Relaxed structures from a DFT study of W (Im-3m); under a constant hydrostatic pressure of 8 GPa, in tension along [111]

They can include metastable forms, forms that only their symmetry keeps from distorting, and reference structures, such as a clean host or a free molecule. Many lattices were held, and may come from another functional.

The crystal (W), relaxed in r2SCAN with its tensile strain held at 1% and its other strains free, under a hydrostatic pressure of 8 GPa:
{"group": "R-3m", "cell": {"a": 4.43, "c": 2.748}, "sites": [["W", "3a", 0, 0, 0]]}

The crystal (W), relaxed in r2SCAN with its tensile strain held at 2.5% and its other strains free, under a hydrostatic pressure of 8 GPa:
{"group": "R-3m", "cell": {"a": 4.411, "c": 2.789}, "sites": [["W", "3a", 0, 0, 0]]}

The crystal (W), relaxed in r2SCAN with its tensile strain held at 5% and its other strains free, under a hydrostatic pressure of 8 GPa:
{"group": "R-3m", "cell": {"a": 4.379, "c": 2.857}, "sites": [["W", "3a", 0, 0, 0]]}

The crystal (W), relaxed in r2SCAN with its tensile strain held at 7.5% and its other strains free, under a hydrostatic pressure of 8 GPa:
{"group": "R-3m", "cell": {"a": 4.348, "c": 2.925}, "sites": [["W", "3a", 0, 0, 0]]}

The crystal (W), relaxed in r2SCAN with its tensile strain held at 10% and its other strains free, under a hydrostatic pressure of 8 GPa:
{"group": "R-3m", "cell": {"a": 4.318, "c": 2.993}, "sites": [["W", "3a", 0, 0, 0]]}

The crystal (W), relaxed in r2SCAN with its tensile strain held at 12.5% and its other strains free, under a hydrostatic pressure of 8 GPa:
{"group": "R-3m", "cell": {"a": 4.291, "c": 3.061}, "sites": [["W", "3a", 0, 0, 0]]}

The crystal (W), relaxed in r2SCAN with its tensile strain held at 15% and its other strains free, under a hydrostatic pressure of 8 GPa:
{"group": "R-3m", "cell": {"a": 4.267, "c": 3.129}, "sites": [["W", "3a", 0, 0, 0]]}

The crystal (W), relaxed in r2SCAN with its tensile strain held at 17.5% and its other strains free, under a hydrostatic pressure of 8 GPa:
{"group": "R-3m", "cell": {"a": 4.244, "c": 3.197}, "sites": [["W", "3a", 0, 0, 0]]}

The crystal (W), relaxed in r2SCAN with its tensile strain held at 20% and its other strains free, under a hydrostatic pressure of 8 GPa:
{"group": "R-3m", "cell": {"a": 4.222, "c": 3.266}, "sites": [["W", "3a", 0, 0, 0]]}

The crystal (W), relaxed in r2SCAN with its tensile strain held at 22.5% and its other strains free, under a hydrostatic pressure of 8 GPa:
{"group": "R-3m", "cell": {"a": 4.2, "c": 3.334}, "sites": [["W", "3a", 0, 0, 0]]}

The crystal (W), relaxed in r2SCAN with its tensile strain held at 27.5% and its other strains free, under a hydrostatic pressure of 8 GPa:
{"group": "R-3m", "cell": {"a": 4.149, "c": 3.47}, "sites": [["W", "3a", 0, 0, 0]]}

The crystal (W), relaxed in r2SCAN with its tensile strain held at 25% and its other strains free, under a hydrostatic pressure of 8 GPa:
{"group": "R-3m", "cell": {"a": 4.176, "c": 3.402}, "sites": [["W", "3a", 0, 0, 0]]}

The crystal (W), relaxed in PBEsol with its tensile strain held at 1% and its other strains free, under a hydrostatic pressure of 8 GPa:
{"group": "R-3m", "cell": {"a": 4.412, "c": 2.737}, "sites": [["W", "3a", 0, 0, 0]]}

The crystal (W), relaxed in PBEsol with its tensile strain held at 2.5% and its other strains free, under a hydrostatic pressure of 8 GPa:
{"group": "R-3m", "cell": {"a": 4.392, "c": 2.777}, "sites": [["W", "3a", 0, 0, 0]]}

The crystal (W), relaxed in PBEsol with its tensile strain held at 5% and its other strains free, under a hydrostatic pressure of 8 GPa:
{"group": "R-3m", "cell": {"a": 4.36, "c": 2.845}, "sites": [["W", "3a", 0, 0, 0]]}

The crystal (W), relaxed in PBEsol with its tensile strain held at 7.5% and its other strains free, under a hydrostatic pressure of 8 GPa:
{"group": "R-3m", "cell": {"a": 4.331, "c": 2.913}, "sites": [["W", "3a", 0, 0, 0]]}

The crystal (W), relaxed in PBEsol with its tensile strain held at 10% and its other strains free, under a hydrostatic pressure of 8 GPa:
{"group": "R-3m", "cell": {"a": 4.301, "c": 2.981}, "sites": [["W", "3a", 0, 0, 0]]}

The crystal (W), relaxed in PBEsol with its tensile strain held at 12.5% and its other strains free, under a hydrostatic pressure of 8 GPa:
{"group": "R-3m", "cell": {"a": 4.273, "c": 3.048}, "sites": [["W", "3a", 0, 0, 0]]}

The crystal (W), relaxed in PBEsol with its tensile strain held at 15% and its other strains free, under a hydrostatic pressure of 8 GPa:
{"group": "R-3m", "cell": {"a": 4.248, "c": 3.116}, "sites": [["W", "3a", 0, 0, 0]]}

The crystal (W), relaxed in PBEsol with its tensile strain held at 17.5% and its other strains free, under a hydrostatic pressure of 8 GPa:
{"group": "R-3m", "cell": {"a": 4.225, "c": 3.184}, "sites": [["W", "3a", 0, 0, 0]]}

The crystal (W), relaxed in PBEsol with its tensile strain held at 20% and its other strains free, under a hydrostatic pressure of 8 GPa:
{"group": "R-3m", "cell": {"a": 4.203, "c": 3.252}, "sites": [["W", "3a", 0, 0, 0]]}

The crystal (W), relaxed in PBEsol with its tensile strain held at 22.5% and its other strains free, under a hydrostatic pressure of 8 GPa:
{"group": "R-3m", "cell": {"a": 4.179, "c": 3.319}, "sites": [["W", "3a", 0, 0, 0]]}

The crystal (W), relaxed in PBEsol with its tensile strain held at 27.5% and its other strains free, under a hydrostatic pressure of 8 GPa:
{"group": "R-3m", "cell": {"a": 4.124, "c": 3.455}, "sites": [["W", "3a", 0, 0, 0]]}

The crystal (W), relaxed in PBEsol with its tensile strain held at 25% and its other strains free, under a hydrostatic pressure of 8 GPa:
{"group": "R-3m", "cell": {"a": 4.153, "c": 3.387}, "sites": [["W", "3a", 0, 0, 0]]}

The crystal (W), relaxed in RPBE with its tensile strain held at 1% and its other strains free, under a hydrostatic pressure of 8 GPa:
{"group": "R-3m", "cell": {"a": 4.467, "c": 2.771}, "sites": [["W", "3a", 0, 0, 0]]}

The crystal (W), relaxed in RPBE with its tensile strain held at 2.5% and its other strains free, under a hydrostatic pressure of 8 GPa:
{"group": "R-3m", "cell": {"a": 4.447, "c": 2.813}, "sites": [["W", "3a", 0, 0, 0]]}

The crystal (W), relaxed in RPBE with its tensile strain held at 5% and its other strains free, under a hydrostatic pressure of 8 GPa:
{"group": "R-3m", "cell": {"a": 4.416, "c": 2.881}, "sites": [["W", "3a", 0, 0, 0]]}

The crystal (W), relaxed in RPBE with its tensile strain held at 7.5% and its other strains free, under a hydrostatic pressure of 8 GPa:
{"group": "R-3m", "cell": {"a": 4.386, "c": 2.95}, "sites": [["W", "3a", 0, 0, 0]]}

The crystal (W), relaxed in RPBE with its tensile strain held at 10% and its other strains free, under a hydrostatic pressure of 8 GPa:
{"group": "R-3m", "cell": {"a": 4.356, "c": 3.018}, "sites": [["W", "3a", 0, 0, 0]]}

The crystal (W), relaxed in RPBE with its tensile strain held at 12.5% and its other strains free, under a hydrostatic pressure of 8 GPa:
{"group": "R-3m", "cell": {"a": 4.329, "c": 3.087}, "sites": [["W", "3a", 0, 0, 0]]}

The crystal (W), relaxed in RPBE with its tensile strain held at 15% and its other strains free, under a hydrostatic pressure of 8 GPa:
{"group": "R-3m", "cell": {"a": 4.304, "c": 3.156}, "sites": [["W", "3a", 0, 0, 0]]}

The crystal (W), relaxed in RPBE with its tensile strain held at 17.5% and its other strains free, under a hydrostatic pressure of 8 GPa:
{"group": "R-3m", "cell": {"a": 4.282, "c": 3.224}, "sites": [["W", "3a", 0, 0, 0]]}

The crystal (W), relaxed in RPBE with its tensile strain held at 20% and its other strains free, under a hydrostatic pressure of 8 GPa:
{"group": "R-3m", "cell": {"a": 4.26, "c": 3.293}, "sites": [["W", "3a", 0, 0, 0]]}

The crystal (W), relaxed in RPBE with its tensile strain held at 22.5% and its other strains free, under a hydrostatic pressure of 8 GPa:
{"group": "R-3m", "cell": {"a": 4.236, "c": 3.361}, "sites": [["W", "3a", 0, 0, 0]]}

The crystal (W), relaxed in RPBE with its tensile strain held at 27.5% and its other strains free, under a hydrostatic pressure of 8 GPa:
{"group": "R-3m", "cell": {"a": 4.183, "c": 3.499}, "sites": [["W", "3a", 0, 0, 0]]}

The crystal (W), relaxed in RPBE with its tensile strain held at 25% and its other strains free, under a hydrostatic pressure of 8 GPa:
{"group": "R-3m", "cell": {"a": 4.212, "c": 3.43}, "sites": [["W", "3a", 0, 0, 0]]}
